Crystal record: Ba2Cd2P2O (I4/mmm)

This crystal was built from Ba2Sr2P2O (I4/mmm; itself a constructed crystal) by replacing Sr by Cd.

How was it computed?
The geometry is from r2SCAN (our DFT code, 500 eV cutoff) under symmetry constraints. Values from the hybrid HSE06 (our DFT code), PBEsol (our DFT code) and the machine-learned potential MACE-MPA-0 follow a separate relaxation.

Computing times, on virtual CPUs of a shared AMD EPYC server
Method | k-points | One run
r2SCAN (our DFT code) | 7×7×7 | 58 s on 1 CPU
PBEsol (our DFT code) | 7×7×7 | 32 s on 1 CPU
SCAN (VASP) | 7×7×7 | not given
HSE06 (our DFT code) | 7×7×7 | 34 s on 8 CPUs
MACE-MPA-0 | n/a | under 1 s on 1 CPU
One run is the wall time to compute the 7-atom cell from scratch, at fixed geometry with those k-points, plus any analysis of its bands, orbitals and charges, which differs between methods.

A machine-learned potential finds that this structure, once disturbed, distorts and gains at least 82 meV per atom. The formation energy's elemental references include orthorhombic P. The density of states is a broadened average over interpolated bands, and can be 20% or more from the value at the Fermi level itself.

Where are the atoms?
The crystal is tetragonal (I4/mmm). Its primitive cell in POSCAR format:
Ba2Cd2P2O
1.0
0 -4.5902 0
-4.5902 0 0
2.2951 -2.2951 -8.1886
O P Cd Ba
1 2 2 2
Direct
0 0 0
0.3816 0.6184 0.2367
0.6184 0.3816 0.7633
0.5 0 0
0 0.5 0
0.1619 0.8381 0.6761
0.8381 0.1619 0.3239

What does the calculation predict?
Property | r2SCAN | HSE06 | PBEsol | MACE-MPA-0
Band gap (eV) | 0.06 | 0.35 | 0.00 | n/a
Formation energy (eV/atom) | −1.066 | −0.960 | −0.917 | −0.894
Volume per atom (Å³) | 24.65 | 24.53 | 23.81 | 25.04
Bulk modulus (GPa) | n/a | 51 | 51 | 59
Density of states at E_F (states/eV per atom) | n/a | n/a | 0.15 | n/a
Shear modulus (GPa) | n/a | 28 | 26 | 22
Debye temperature from elasticity (K) | n/a | 253 | 243 | 231
Highest phonon at Γ (cm⁻¹) | 360 | 357 | 366 | 372

GAM in the program VASP disagrees on the formation energy, giving −0.558 eV/atom.

What is known of its stability?
At 0 K, r2SCAN finds a vibration that is very soft or unstable, though PBEsol finds no imaginary vibration at the zone centre.